Relaxed structures: amorphous SiO2/HfO2 with an oxide layer of 75% Yb and 25% Ca

Each slab has the added oxide between SiO2 below and HfO2 above. Learned potentials melted, quenched and relaxed it. DFT then relaxed only its middle, for up to 12 steps.

A slab (Ca2Hf24O107Si24Yb6), relaxed in r2SCAN:
163
Lattice="10.5 0 0 0 10.5 0 0 0 29" pbc="T T F"
O 8.34 2.939 5.199
O 9.342 5.638 5.438
O 2.795 9.296 5.629
O 4.373 0.968 5.787
O 0.444 3.66 5.797
O 0.24 7.899 5.762
Si 9.357 4.074 5.885
O 2.63 5.498 5.903
O 7.881 7.636 6.159
O 5.598 9.187 6.209
O 5.832 3.13 6.327
Si 9.432 7.019 6.306
Si 4.148 9.952 6.334
O 2.979 3.093 6.404
Si 1.805 4.212 6.529
O 5.072 6.774 6.496
Si 1.552 8.604 6.502
Si 4.413 2.364 6.635
Si 7.42 2.819 6.607
Si 6.339 7.835 6.773
Si 3.541 6.37 6.951
O 8.438 3.956 7.283
O 2.469 7.542 7.366
O 0.802 9.751 7.365
O 7.462 1.465 7.54
O 9.897 6.681 7.846
O 3.784 10.035 7.927
O 1.189 4.68 7.985
O 4.423 2.023 8.223
O 3.766 5.393 8.226
O 6.7 7.83 8.351
Si 0.62 0.262 8.604
O 9.77 1.144 8.591
O 1.883 1.278 8.605
Si 3.447 0.871 8.788
Si 0.252 5.694 8.846
Si 8.202 1.289 8.995
Si 4.404 5.132 9.707
O 1.245 6.654 9.719
O 5.815 5.861 9.799
Si 6.178 7.485 9.875
O 7.472 0.263 10.02
O 8.427 2.588 10.005
O 9.807 5.055 10.026
O 0.678 9.896 9.986
O 4.524 3.573 10.117
O 4.855 8.301 10.34
O 3.783 0.951 10.382
O 7.427 7.63 10.842
O 3.413 5.655 10.866
Si 4.4 2.312 11.102
Si 2.026 6.39 11.107
O 0.141 1.553 11.407
Si 9.22 2.36 11.389
Si 6.925 0.637 11.547
O 5.898 1.876 11.499
Si 0.698 10.444 11.498
Si 9.912 5.228 11.654
O 1.052 5.321 11.97
O 2.226 7.649 12.067
O 9.452 3.723 12.243
Yb 4.055 8.899 12.18
O 2.06 0.006 12.311
O 8.19 1.464 12.34
O 10.03 9.68 12.381
O 6.425 9.925 12.411
O 3.634 2.697 12.47
O 9.303 6.4 12.539
Yb 7.448 7.893 12.841
O 5.353 7.666 13.189
Ca 1.678 1.978 13.474
Ca 0.76 6.905 13.768
O 6.689 3.85 14.043
Si 9.995 9.964 13.999
Yb 4.511 3.666 14.17
O 10.037 1.046 14.359
Yb 8.295 2.386 14.464
O 8.655 9.213 14.532
O 7.238 6.534 14.59
O 0.739 9.091 14.618
O 3.382 8.724 14.69
O 3.826 5.606 14.82
O 2.536 3.363 15.133
Si 7.268 5.022 15.076
Yb 5.094 7.359 15.209
O 2.18 0.608 15.339
O 8.725 4.334 15.407
Si 2.173 9.48 15.409
O 0.871 5.639 15.616
O 7.339 0.994 15.748
O 4.769 2.192 15.684
O 6.223 5.005 16.33
Hf 2.639 5.154 16.306
O 6.247 8.811 16.294
Hf 7.906 9.669 16.393
Hf 2.733 2.014 16.703
O 1.909 8.912 16.904
Hf 5.765 1.317 17.113
O 0.875 2.864 17.095
Yb 10.097 4.71 17.062
O 3.993 0.405 17.421
O 4.108 6.364 17.437
O 9.791 9.905 17.392
O 3.558 3.716 17.525
O 9.389 6.781 17.535
O 8.906 2.81 17.582
Hf 10.291 1.33 18.02
Hf 5.297 4.675 18.098
O 1.551 6.177 18.144
Hf 0.43 8.082 18.087
O 7.127 0.139 18.17
O 6.209 2.809 18.34
O 1.696 0.932 18.532
O 7.033 5.065 19.091
O 7.037 8.025 19.142
Hf 3.161 6.769 19.216
Hf 3.112 10.178 19.156
Hf 8.061 3.249 19.307
Hf 8.372 6.619 19.286
O 1.955 8.465 19.397
O 9.461 4.743 19.592
O 9.429 1.555 19.75
O 4.504 8.538 19.683
Hf 6.348 9.707 19.688
O 4.75 0.761 19.765
O 4.283 5.157 19.774
O 9.768 8.09 19.753
O 3.021 3.067 21.394
O 8.272 3.067 21.385
O 3.022 6.566 21.396
O 8.273 6.566 21.384
O 3.021 10.068 21.395
O 8.272 10.068 21.385
O 0.299 3.064 21.585
O 5.547 3.062 21.59
O 0.3 6.564 21.583
O 5.547 6.561 21.588
O 0.298 10.062 21.586
O 5.546 10.062 21.59
Hf 4.434 1.313 21.882
Hf 9.686 1.313 21.87
Hf 4.434 4.812 21.881
Hf 9.686 4.813 21.869
Hf 4.435 8.312 21.88
Hf 9.686 8.312 21.869
Hf 1.768 3.062 22.977
Hf 7.023 3.061 22.972
Hf 1.768 6.562 22.977
Hf 7.022 6.561 22.971
Hf 1.769 10.061 22.978
Hf 7.023 10.061 22.972
O 8.316 1.315 23.342
O 8.315 4.814 23.34
O 8.315 8.314 23.339
O 0.622 1.312 23.398
O 3.063 1.316 23.354
O 5.876 1.311 23.403
O 0.621 4.813 23.399
O 3.063 4.812 23.353
O 5.875 4.812 23.402
O 0.621 8.311 23.399
O 3.063 8.315 23.351
O 5.875 8.311 23.403

A slab (Ca2Hf24O107Si24Yb6), relaxed in r2SCAN:
163
Lattice="10.5 0 0 0 10.5 0 0 0 29" pbc="T T F"
O 6.88 1.986 5.415
O 9.453 3.037 5.405
O 0.9 5.006 5.509
O 8.8 5.603 5.63
O 7.811 8.13 5.65
O 8.746 0.333 5.788
O 3.539 5.602 5.806
O 6.226 5.941 5.909
Si 8.409 1.913 5.991
Si 9.922 4.499 6.025
O 1.839 7.519 6.019
O 4.389 0.881 6.068
O 4.967 3.49 6.114
Si 5.539 1.998 6.338
Si 2.026 5.938 6.272
Si 7.684 6.596 6.252
O 10.185 8.838 6.338
O 2.057 10.131 6.32
Si 4.941 5.082 6.425
Si 8.664 9.329 6.399
Si 1.22 8.806 6.762
Si 3.386 0.126 7.109
O 8.416 2.32 7.562
O 10.035 4.465 7.654
O 3.985 9.291 7.795
O 5.978 1.661 7.884
O 1.813 5.718 7.873
O 7.998 6.759 7.866
O 8.048 9.364 7.919
O 4.933 5.23 8.028
O 3.024 1.074 8.352
O 1.264 8.725 8.383
O 1.68 3.224 8.451
Si 0.859 4.606 8.568
O 5.887 7.891 8.577
Si 7.259 2.281 8.678
Si 7.469 8.053 8.718
Si 4.512 8.521 9.096
Si 2.742 2.341 9.256
O 6.722 3.691 9.337
Si 5.189 4.275 9.285
O 4.179 3.054 9.383
O 3.66 7.29 9.677
O 7.753 1.208 9.808
Si 0.764 9.127 9.891
O 10.099 10.276 9.941
O 9.929 2.587 9.956
O 0.496 5.126 10.06
O 4.768 9.644 10.215
O 7.922 8.203 10.271
Si 9.328 1.195 10.357
O 0.353 7.703 10.606
O 2.23 2.008 10.723
O 4.856 5.043 10.683
O 1.955 9.626 10.877
Si 3.978 6.415 11.015
Si 0.899 6.263 11.156
O 2.476 6.089 11.529
Ca 9.361 3.867 11.718
Si 5.039 10.142 11.715
O 5.243 1.201 11.803
Si 7.753 8.511 11.848
O 9.182 1.311 12.023
O 4.968 7.114 12.017
O 6.358 9.265 12.212
Si 2.059 2.331 12.305
Yb 5.326 3.129 12.457
O 0.064 5.939 12.49
Si 2.169 9.816 12.482
O 8.913 9.424 12.631
O 0.767 3.201 12.687
O 3.813 9.644 12.722
O 7.337 3.92 12.792
O 7.84 7.207 12.777
O 3.27 3.199 12.909
O 1.871 0.834 12.952
Si 8.746 0.454 13.334
O 1.375 8.799 13.454
Yb 10.003 7.637 13.705
O 7.269 0.811 13.829
Hf 5.816 7.45 13.775
Yb 1.127 4.339 14.434
O 4.074 7.233 14.512
O 5.638 2.848 14.559
O 9.653 0.563 14.686
Hf 7.27 4.024 14.748
O 6.12 5.676 14.658
O 9.45 3.576 14.758
O 5.989 9.251 15.023
O 0.04 6.093 15.124
Ca 3.312 9.157 15.254
Hf 6.025 1.041 15.416
O 8.544 7.929 15.444
O 2.932 4.353 15.662
O 4.017 1.041 15.841
Hf 9.689 2.123 15.975
O 1.183 2.441 15.966
O 7.552 2.305 16.234
Yb 4.334 5.915 16.154
O 7.929 5 16.506
Hf 9.298 6.439 16.606
Hf 3.085 2.641 16.704
Hf 7.114 8.755 16.681
O 2.979 7.537 16.759
O 5.914 7.318 17.02
O 6.332 0.073 17.283
O 5.055 3.898 17.363
O 0.504 7.146 17.579
O 9.601 2.835 17.989
O 8.48 7.923 18.057
Yb 7.48 3.735 18.195
O 2.158 3.585 18.438
O 3.929 1.838 18.611
Hf 2.499 7.525 18.597
O 9.338 5.403 18.68
O 3.816 5.923 18.848
O 3.961 8.939 18.927
Hf 0.321 4.087 19.041
Hf 5.25 0.289 19.056
Yb 5.601 7.279 19.104
Hf 4.395 3.945 19.183
Hf 10.024 7.422 19.233
O 6.395 2.082 19.532
O 6.332 5.207 19.514
O 1.072 8.726 19.564
O 6.487 9.174 19.621
O 1.182 5.826 19.651
O 5.183 0.292 21.212
O 10.432 0.289 21.209
O 5.182 3.789 21.213
O 10.431 3.785 21.205
O 5.182 7.289 21.212
O 10.43 7.288 21.205
O 2.463 0.288 21.403
O 7.713 0.294 21.407
O 2.462 3.791 21.4
O 7.711 3.792 21.406
O 2.461 7.289 21.405
O 7.711 7.293 21.412
Hf 1.347 2.039 21.686
Hf 6.597 2.042 21.696
Hf 1.349 5.538 21.687
Hf 6.599 5.542 21.697
Hf 1.349 9.039 21.688
Hf 6.6 9.043 21.695
Hf 3.935 0.289 22.795
Hf 9.186 0.291 22.795
Hf 3.933 3.789 22.796
Hf 9.187 3.789 22.793
Hf 3.936 7.288 22.797
Hf 9.189 7.289 22.796
O 2.79 2.042 23.212
O 5.233 2.039 23.172
O 8.042 2.043 23.22
O 10.485 2.04 23.165
O 2.79 5.539 23.217
O 5.234 5.54 23.171
O 8.044 5.54 23.223
O 10.485 5.537 23.162
O 2.791 9.04 23.218
O 5.233 9.039 23.168
O 8.043 9.045 23.222
O 10.485 9.034 23.164

A slab (Ca2Hf24O107Si24Yb6), relaxed in r2SCAN:
163
Lattice="10.5 0 0 0 10.5 0 0 0 29" pbc="T T F"
O 8.882 0.385 5.031
O 0.942 1.291 5.124
O 6.196 0.616 5.343
O 3.593 0.827 5.258
O 0.524 9.231 5.254
O 0.556 6.672 5.485
Si 10.387 0.167 5.611
O 7.774 2.646 5.824
O 2.601 3.229 5.766
Si 7.65 1.052 5.877
Si 2.325 1.642 5.867
O 9.667 4.363 5.982
O 2.803 8.039 5.99
Si 1.197 8.036 6.106
Si 4.857 0.524 6.242
O 7.023 5.058 6.247
O 5.389 7.23 6.173
Si 8.195 3.984 6.603
O 4.294 5.002 6.578
Si 0.125 5.529 6.552
Si 5.708 5.776 6.835
Si 4.173 8.086 6.851
O 4.696 9.592 6.943
Si 2.924 4.26 6.981
O 10.269 0.291 7.221
O 1.544 5.079 7.212
O 7.701 0.554 7.429
O 2.305 1.253 7.47
O 4.858 1.587 7.5
O 9.619 6.216 7.646
O 0.794 8.129 7.704
O 8.791 8.791 8.126
Si 8.999 10.402 8.131
O 8.339 3.732 8.2
O 3.883 7.493 8.344
Si 3.509 1.893 8.377
O 3.242 3.494 8.386
O 5.988 5.991 8.422
Si 9.894 7.629 8.382
Si 5.025 6.909 9.382
O 9.197 0.195 9.704
O 3.734 1.403 9.846
Si 8.577 3.864 9.802
O 9.787 7.394 9.953
O 5.886 8.015 10.125
O 9.903 4.647 10.35
O 4.289 5.969 10.525
O 8.659 2.462 10.591
O 7.294 4.539 10.568
Si 8.664 0.937 11.041
O 1.61 1.032 11.313
Si 3.248 1.035 11.316
O 0.624 9.064 11.356
Si 10.117 7.807 11.471
O 7.237 0.408 11.557
Yb 6.813 8.809 11.746
O 3.897 10.132 11.692
Si 10.292 5.033 11.908
O 0.436 6.525 12.046
Si 4.535 5.969 12.116
Si 0.724 10.47 12.144
Si 7.32 4.814 12.157
O 9.725 0.627 12.278
O 8.78 8.114 12.35
O 3.713 2.115 12.432
O 6.201 5.955 12.418
O 0.725 3.999 12.643
O 8.799 5.306 12.661
O 4.119 7.299 12.92
O 7.082 3.511 13.14
O 3.86 4.835 13.055
Ca 5.723 1.318 13.193
Yb 3.408 9.204 13.458
O 5.821 9.359 13.47
Yb 2.342 3.22 13.632
O 1.367 10.115 13.58
Si 7.651 3.588 14.736
O 4.274 0.212 14.8
O 9.247 3.376 14.911
Yb 3.99 6.134 14.917
Yb 8.448 7.162 14.925
Ca 9.987 10.269 15.02
O 1.088 1.95 15.085
O 2.585 7.724 15.057
O 7.987 9.17 15.164
O 6.857 2.277 15.31
O 7.149 5.026 15.326
O 10.43 7.967 15.329
Hf 6.018 9.309 15.42
O 3.068 4.114 15.487
O 6.002 7.278 15.493
Si 1.349 7.88 16.086
Hf 10.395 2.718 16.411
Yb 3.129 0.487 16.523
O 4.418 9.153 16.838
O 4.358 5.762 17.006
O 8.364 6.757 17.04
O 1.587 9.314 16.962
O 9.533 1.026 17.066
O 4.596 1.936 17.136
O 1.383 6.647 17.146
O 6.565 0.074 17.158
Hf 6.389 5.886 17.175
Hf 6.637 2.163 17.346
Hf 3.798 3.781 17.287
O 8.351 3.508 17.378
O 1.948 2.132 17.502
O 5.8 3.974 17.775
O 0.476 4.124 18.092
O 6.247 7.635 18.309
Hf 5.452 9.442 18.416
O 9.991 8.98 18.822
Hf 1.492 5.842 18.904
Hf 8.469 7.587 18.861
O 3.382 0.001 18.974
Hf 9.123 0.482 19.043
Hf 9.031 4.301 19.002
Hf 1.615 9.314 19.039
O 2.858 4.102 19.145
O 7.251 1.795 19.291
Hf 1.315 2.431 19.294
O 7.429 5.641 19.286
O 10.072 6.165 19.307
O 2.616 7.53 19.341
O 9.814 2.448 19.421
O 7.477 9.458 19.395
O 0.705 0.513 19.567
O 4.865 2.225 20.547
O 4.875 5.72 20.543
O 4.947 9.177 20.471
O 8.455 0.491 21.026
O 2.444 2.206 21.036
O 8.339 3.958 20.971
O 8.29 7.484 20.979
Hf 3.934 0.472 21.064
Hf 3.963 3.988 21.084
O 2.389 5.695 21.069
Hf 3.86 7.407 21.068
O 2.457 9.282 21.099
Hf 6.856 2.208 21.345
Hf 6.855 5.712 21.345
Hf 6.856 9.209 21.348
O 5.965 0.459 21.97
O 10.441 2.199 22.002
O 5.967 3.96 21.963
O 10.44 5.705 22.004
O 5.965 7.459 21.972
O 10.439 9.203 22.013
Hf 9.377 0.457 22.718
Hf 9.379 3.958 22.705
Hf 9.377 7.458 22.714
O 3.018 0.455 22.891
Hf 1.691 2.204 22.938
O 3.02 3.959 22.89
Hf 1.692 5.706 22.94
O 3.022 7.458 22.901
Hf 1.692 9.203 22.944
O 8.163 2.207 23.064
O 8.161 5.702 23.06
O 8.161 9.203 23.071
O 0.652 0.458 23.787
O 0.652 3.953 23.778
O 0.651 7.452 23.785

A slab (Ca2Hf24O107Si24Yb6), relaxed in r2SCAN:
163
Lattice="10.5 0 0 0 10.5 0 0 0 29" pbc="T T F"
O 8.595 2.858 5.263
O 0.786 3.398 5.439
O 10.207 0.818 5.527
O 5.875 2.416 5.584
O 2.65 5.409 5.601
O 3.262 2.797 5.738
O 3.583 8.041 5.811
O 1.741 9.798 5.803
Si 10.053 2.413 5.865
O 4.184 0.282 6.023
Si 2.167 3.931 6.142
Si 7.246 3.088 6.164
O 9.866 8.601 6.221
Si 4.482 1.883 6.268
Si 0.245 10.005 6.337
O 7.181 4.684 6.447
O 5.073 6.066 6.375
Si 3.532 6.531 6.415
O 7.477 7.368 6.413
Si 3.209 9.513 6.399
Si 6.567 6.095 6.95
Si 8.673 8.107 7.245
O 10.048 2.59 7.475
O 7.49 2.323 7.573
O 2.063 4.099 7.777
O 4.572 2.184 7.857
O 2.935 6.519 7.936
O 0.291 10.341 7.928
O 3.147 9.309 8.001
O 8.343 9.506 8.04
Si 8.811 2.454 8.495
O 8.938 7.068 8.514
O 6.499 6.269 8.571
Si 2.335 5.307 8.848
Si 9.527 10.202 8.937
Si 4.844 1.731 9.399
O 8.857 1.092 9.456
O 8.605 3.596 9.559
O 0.971 5.633 9.608
Si 7.724 6.676 9.588
Si 3.329 9.665 9.565
O 6.277 0.95 9.711
O 3.631 0.743 9.77
O 3.516 5.169 9.965
O 4.654 8.858 9.986
O 10.026 9.399 10.2
O 4.944 2.979 10.378
O 2.063 9.264 10.445
O 6.961 7.775 10.503
Si 7.532 0.972 10.699
O 8.458 5.716 10.66
Si 5.533 8.198 11.137
Si 8.289 4.019 11.168
Si 0.712 9.4 11.354
O 7.878 10.122 11.435
O 8 2.224 11.542
Si 3.573 5.666 11.505
Yb 0.201 5.958 11.478
O 4.652 6.942 11.747
O 6.754 4.245 11.755
Si 5.344 3.437 11.893
O 9.641 4.07 12.098
O 2.174 5.964 12.17
O 0.53 8.039 12.229
O 0.619 0.119 12.367
O 4.279 4.527 12.39
O 5.81 9.17 12.415
O 5.135 2.152 12.865
Si 7.368 9.558 12.939
Ca 9.792 1.758 13.007
O 7.798 8.183 13.608
O 3.29 9.084 13.624
O 7.883 0.312 13.838
Yb 4.501 7.453 14.109
Hf 1.525 8.487 14.148
Si 4.685 2.236 14.475
O 3.191 1.722 14.93
O 5.11 3.729 14.867
O 2.601 6.991 14.978
O 10.254 7.788 15.047
O 10.023 2.156 15.249
O 5.651 1.194 15.287
O 5.415 8.798 15.358
O 5.909 6.263 15.614
Yb 7.323 7.892 15.627
O 1.622 9.921 15.556
Yb 7.747 1.099 15.783
Yb 4.044 10.304 15.882
O 7.746 3.282 16.054
O 0.603 5.426 16.132
O 8.666 5.925 16.149
Si 10.103 6.718 16.208
Hf 1.237 1.319 16.289
Hf 9.669 3.894 16.36
Hf 6.089 4.484 16.389
Yb 2.725 5.732 16.785
O 7.482 9.731 16.788
O 1.023 3.168 17.2
O 4.261 4.342 17.243
O 10.394 0.459 17.528
O 2.571 0.672 17.585
O 10.308 7.453 17.648
O 3.3 7.557 17.672
O 4.964 0.247 17.864
Ca 1.475 9.091 17.902
O 9.4 3.947 18.306
O 6.442 4.055 18.466
Hf 6.749 10.174 18.582
O 7.877 1.267 18.763
O 2.492 5.144 18.9
Hf 1.005 3.84 19.159
Hf 3.638 0.792 19.345
Hf 4.312 4.031 19.268
O 8.287 9.141 19.312
Hf 9.609 0.436 19.356
O 2.686 2.638 19.425
O 7.882 6.209 19.383
Hf 9.421 7.455 19.483
Hf 4.063 7.743 19.483
Hf 7.985 4.34 19.612
O 2.932 9.386 19.633
O 5.534 9.04 19.846
O 5.141 2.184 19.922
O 4.978 5.852 19.92
O 0.157 9.191 19.895
O 0.048 2.159 19.953
O 0.031 5.673 19.954
O 4.009 0.492 21.537
O 9.259 0.498 21.531
O 4.005 3.995 21.535
O 9.254 3.997 21.532
O 4.008 7.496 21.538
O 9.257 7.489 21.535
O 1.285 0.491 21.733
O 6.537 0.492 21.724
O 1.283 3.992 21.738
O 6.532 3.992 21.725
O 1.285 7.486 21.736
O 6.534 7.493 21.726
Hf 0.17 2.241 22.019
Hf 5.419 2.241 22.016
Hf 0.168 5.739 22.025
Hf 5.418 5.742 22.015
Hf 0.172 9.239 22.018
Hf 5.418 9.242 22.019
Hf 2.756 0.489 23.123
Hf 8.006 0.492 23.114
Hf 2.757 3.99 23.124
Hf 8.003 3.991 23.116
Hf 2.756 7.488 23.125
Hf 8.003 7.491 23.117
O 1.607 2.24 23.549
O 4.049 2.241 23.489
O 6.856 2.242 23.542
O 9.297 2.244 23.488
O 4.052 5.742 23.491
O 6.856 5.742 23.541
O 9.298 5.741 23.496
O 1.607 9.238 23.548
O 4.05 9.244 23.494
O 6.857 9.242 23.543
O 9.298 9.245 23.485
O 1.609 5.739 23.555

A slab (Ca2Hf24O107Si24Yb6), relaxed in r2SCAN:
163
Lattice="10.5 0 0 0 10.5 0 0 0 29" pbc="T T F"
O 2.804 2.815 5.298
O 8.186 3.61 5.279
O 5.684 2.677 5.445
O 4.209 0.537 5.509
O 9.304 6.249 5.536
O 0.268 4.088 5.619
O 7.726 0.898 5.663
O 0.856 7.983 5.721
Si 4.201 2.12 5.871
O 6.186 9.282 5.942
Si 7.235 2.443 5.954
Si 9.264 4.665 5.952
O 3.549 8.567 6.029
O 8.827 8.846 5.962
Si 1.425 3.113 6.19
Si 9.853 7.605 6.272
Si 4.667 9.713 6.33
Si 7.643 9.903 6.355
O 0.707 1.694 6.583
Si 2.077 8.446 6.704
O 1.689 9.894 7.309
O 4.124 2.274 7.477
O 8.797 4.752 7.507
O 7.365 2.613 7.576
O 1.978 3.761 7.575
Si 0.971 0.713 7.866
O 2.145 7.383 7.937
O 10.065 7.369 7.898
O 4.688 10.034 7.918
O 7.71 10.076 7.965
Si 2.926 2.761 8.444
Si 7.881 3.848 8.494
O 10.11 0.345 8.629
O 1.993 1.491 8.874
Si 0.854 7.152 8.901
O 4.506 7.393 9.118
O 6.67 4.63 9.247
Si 4.676 8.986 9.211
Si 8.692 10.344 9.204
O 8.872 3.368 9.713
O 1.184 5.835 9.699
O 3.344 3.552 9.775
O 0.893 8.49 9.913
Yb 3.32 5.764 9.957
O 6.014 9.379 10.047
O 3.369 9.563 10.005
O 7.148 7.018 10.142
O 8.187 0.988 10.226
O 8.67 9.042 10.152
Si 6.649 5.58 10.579
Si 7.224 8.527 10.687
Si 2.175 8.878 10.806
Si 8.894 2.257 10.885
O 5.184 5.526 11.313
O 2.637 7.447 11.48
O 10.31 2.107 11.68
O 7.73 5.095 11.687
Ca 2.192 2.782 11.775
O 1.964 9.927 12.047
O 2.684 5.07 12.128
O 7.954 2.537 12.246
O 7.123 8.653 12.282
Si 2.136 6.493 12.773
O 4.532 9.215 12.751
O 3.824 1.293 12.912
Si 7.73 4.055 12.903
Si 3.315 10.249 13.034
O 0.684 6.902 13.311
Hf 4.685 5.506 13.352
Si 5.941 8.678 13.421
O 6.279 4.029 13.616
Hf 9.836 2.109 13.752
O 9.052 4.194 13.801
O 5.801 7.095 13.848
O 1.177 2.797 13.976
O 3.201 6.675 13.969
O 9.811 0.202 14.19
Yb 0.504 8.917 14.246
Yb 5.167 2.2 14.422
O 3.885 3.926 14.446
O 2.562 9.869 14.402
O 6.379 9.8 14.505
Ca 9.834 5.947 15.096
O 9.216 8.137 15.116
O 8.261 2.073 15.226
Hf 2.333 3.166 15.59
Yb 8.148 9.769 15.672
O 3.722 1.671 15.753
O 1.1 8.778 16.327
O 1.068 1.641 16.434
O 1.352 4.723 16.36
Yb 2.596 10.466 16.399
Si 8.15 3.131 16.464
O 6.576 3.553 16.617
O 9.222 4.324 16.643
O 6.815 8.96 17.311
O 7.212 6.277 17.65
O 3.902 3.659 17.678
O 3.995 9.792 17.738
O 9.363 10.018 17.722
O 8.633 2.235 17.781
Hf 5.627 4.719 17.996
O 10.028 6.597 17.954
O 4.845 6.734 17.989
Si 6.298 7.616 18.013
Hf 0.006 1.254 18.111
Hf 0.367 4.712 18.086
Hf 0.312 8.497 18.095
O 1.379 10.389 18.572
O 1.1 2.863 18.783
O 1.956 8.013 19.13
O 1.954 5.202 19.187
Hf 3.015 3.223 19.41
O 6.976 4.383 19.365
Hf 8.476 6.411 19.404
Yb 7.851 9.835 19.424
Hf 3.193 9.909 19.433
Hf 3.337 6.636 19.513
O 6.886 7.823 19.55
O 6.753 1.136 19.664
Hf 7.898 2.62 19.673
O 3.727 1.367 19.821
O 9.568 4.737 19.848
O 4.397 4.783 19.924
O 9.489 8.21 19.869
O 9.535 1.286 19.964
O 4.327 8.319 20.069
O 3.128 3.005 21.594
O 8.379 3.013 21.597
O 3.133 6.511 21.593
O 8.381 6.51 21.599
O 3.131 10.017 21.597
O 8.382 10.01 21.598
O 0.406 3.011 21.793
O 5.657 3.008 21.791
O 0.409 6.509 21.787
O 5.659 6.511 21.794
O 0.408 10.01 21.795
O 5.661 10.011 21.788
Hf 4.542 1.259 22.081
Hf 9.794 1.26 22.081
Hf 4.546 4.759 22.077
Hf 9.793 4.76 22.082
Hf 4.547 8.261 22.079
Hf 9.795 8.259 22.082
Hf 1.88 3.009 23.181
Hf 7.127 3.009 23.181
Hf 1.881 6.508 23.176
Hf 7.131 6.509 23.184
Hf 1.881 10.01 23.183
Hf 7.13 10.01 23.181
O 3.175 4.759 23.547
O 3.175 8.261 23.549
O 0.732 1.26 23.609
O 3.173 1.261 23.557
O 5.981 1.259 23.608
O 8.422 1.262 23.552
O 0.734 4.762 23.607
O 5.982 4.76 23.606
O 8.424 4.761 23.557
O 0.734 8.257 23.608
O 5.983 8.263 23.609
O 8.425 8.26 23.555

A slab (Ca2Hf24O107Si24Yb6), relaxed in r2SCAN:
163
Lattice="10.5 0 0 0 10.5 0 0 0 29" pbc="T T F"
O 7.322 1.73 5.275
O 6.641 9.567 5.354
O 9.236 10.458 5.383
O 7.495 7.1 5.541
O 0.609 8.67 5.5
O 7.77 4.581 5.593
O 1.306 0.767 5.743
Si 7.697 0.242 5.827
O 10.034 6.24 5.806
O 4.83 7.526 5.942
O 2.22 6.694 6
Si 0.179 10.134 6.038
Si 6.352 8.117 6.087
O 3.028 2.708 6.213
Si 7.357 3.101 6.181
Si 8.454 5.959 6.183
O 4.219 4.967 6.303
Si 0.727 7.261 6.3
Si 3.73 6.478 6.567
O 5.844 3.1 6.798
Si 1.938 1.7 6.915
Si 4.263 3.494 6.97
O 8.655 2.882 7.11
O 7.672 0.173 7.461
O 0.671 2.4 7.716
O 6.643 8.289 7.669
O 0.143 10.117 7.668
O 8.443 6.073 7.816
O 0.541 7.594 7.901
O 2.887 0.908 8.002
O 3.634 6.554 8.164
Si 9.725 2.888 8.297
Si 7.491 9.409 8.47
O 3.903 3.24 8.562
Si 0.024 8.908 8.749
O 10.012 4.357 8.932
O 8.924 8.883 9.062
Si 3.537 1.814 9.228
Si 9.089 5.696 9.306
O 8.971 2 9.48
Si 3.662 6.125 9.726
O 6.554 9.554 9.74
O 4.773 0.985 9.815
O 1.075 9.247 9.891
O 5.099 5.431 10.037
O 2.467 5.05 10.155
O 7.732 5.609 10.161
O 9.972 6.623 10.378
O 2.681 2.337 10.501
O 6.815 3.317 10.456
O 3.49 7.591 10.466
Si 5.805 0.107 10.66
Si 7.96 2.221 10.766
Si 6.445 4.881 10.802
Si 2.369 3.778 11.212
O 7.037 0.957 11.264
Si 0.986 9.668 11.437
O 0.561 0.722 11.519
O 5.006 9.646 11.711
Si 3.773 8.5 11.781
O 8.99 2.479 11.988
O 0.938 3.31 12.019
Si 9.995 7.059 12.017
O 10.422 8.678 12.095
O 2.479 9.487 12.115
Si 10.48 1.973 12.399
O 6.273 5.127 12.351
O 3.27 4.272 12.452
O 0.561 6.228 12.907
O 8.622 7.085 12.852
O 4.302 7.519 12.896
Ca 6.704 8.168 13.059
Yb 4.684 5.593 13.634
O 10.372 1.31 13.889
Yb 1.64 4.648 13.956
O 7.155 9.906 14.444
Yb 2.623 0.686 14.52
O 1.87 2.645 14.601
O 6.006 6.826 14.758
Ca 9.581 6.556 14.962
Yb 9.109 10.348 15.06
O 3.256 5.23 15.167
O 10.466 4.448 15.296
O 3.314 9.225 15.264
O 0.111 8.752 15.498
O 4.217 1.288 15.63
Hf 0.354 2.639 15.947
Yb 5.489 10.087 15.89
O 9.054 1.615 16.16
O 7.774 5.604 16.247
Si 6.553 6.693 16.245
O 1.626 0.572 16.426
Hf 1.837 8.796 16.496
O 7.266 8.129 16.625
O 2.022 6.901 17.25
O 1.874 3.233 17.3
Yb 3.288 5.08 17.279
O 5.302 6.424 17.299
O 6.794 0.318 17.429
Hf 3.281 1.56 17.593
O 9.85 6.802 17.648
O 4.465 3.215 17.668
O 9.891 3.293 17.79
O 4.236 10.264 17.752
O 9.377 10.176 17.939
Hf 8.686 5.013 17.979
Hf 8.306 1.597 18.117
O 7.344 3.528 18.197
Hf 8.488 8.338 18.261
O 1.52 8.922 18.542
O 7.574 6.391 18.9
Hf 0.85 6.861 19.021
O 1.716 1.438 19.084
O 1.895 5.107 19.141
Hf 0.82 3.378 19.215
Hf 5.656 10.356 19.202
Hf 5.665 3.189 19.258
Hf 5.687 6.957 19.311
Hf 0.423 10.394 19.304
O 6.94 8.759 19.365
O 6.901 1.5 19.595
O 4.384 1.574 19.651
O 9.705 1.591 19.711
O 9.9 5.046 19.679
O 4.824 5.095 19.674
O 9.883 8.448 19.78
O 4.5 8.514 19.752
O 0.482 3.309 21.362
O 5.731 3.314 21.355
O 0.484 6.814 21.361
O 5.732 6.81 21.354
O 0.484 10.311 21.366
O 5.733 10.311 21.355
O 3.201 3.312 21.547
O 8.454 6.815 21.55
O 3.205 10.314 21.548
O 8.456 3.313 21.555
O 3.206 6.812 21.555
O 8.458 10.312 21.555
Hf 4.321 1.563 21.835
Hf 9.573 1.563 21.847
Hf 4.319 5.061 21.837
Hf 9.569 5.065 21.841
Hf 4.322 8.564 21.835
Hf 9.573 8.562 21.846
Hf 1.735 3.31 22.945
Hf 6.982 3.312 22.942
Hf 1.735 6.811 22.946
Hf 6.982 6.811 22.94
Hf 1.74 10.311 22.947
Hf 6.985 10.31 22.941
O 0.441 1.563 23.323
O 5.689 1.564 23.308
O 0.437 5.066 23.313
O 5.685 5.062 23.312
O 0.443 8.561 23.321
O 5.689 8.563 23.309
O 2.885 1.562 23.364
O 8.13 1.562 23.368
O 2.88 5.058 23.366
O 8.127 5.064 23.365
O 2.886 8.565 23.364
O 8.131 8.56 23.368
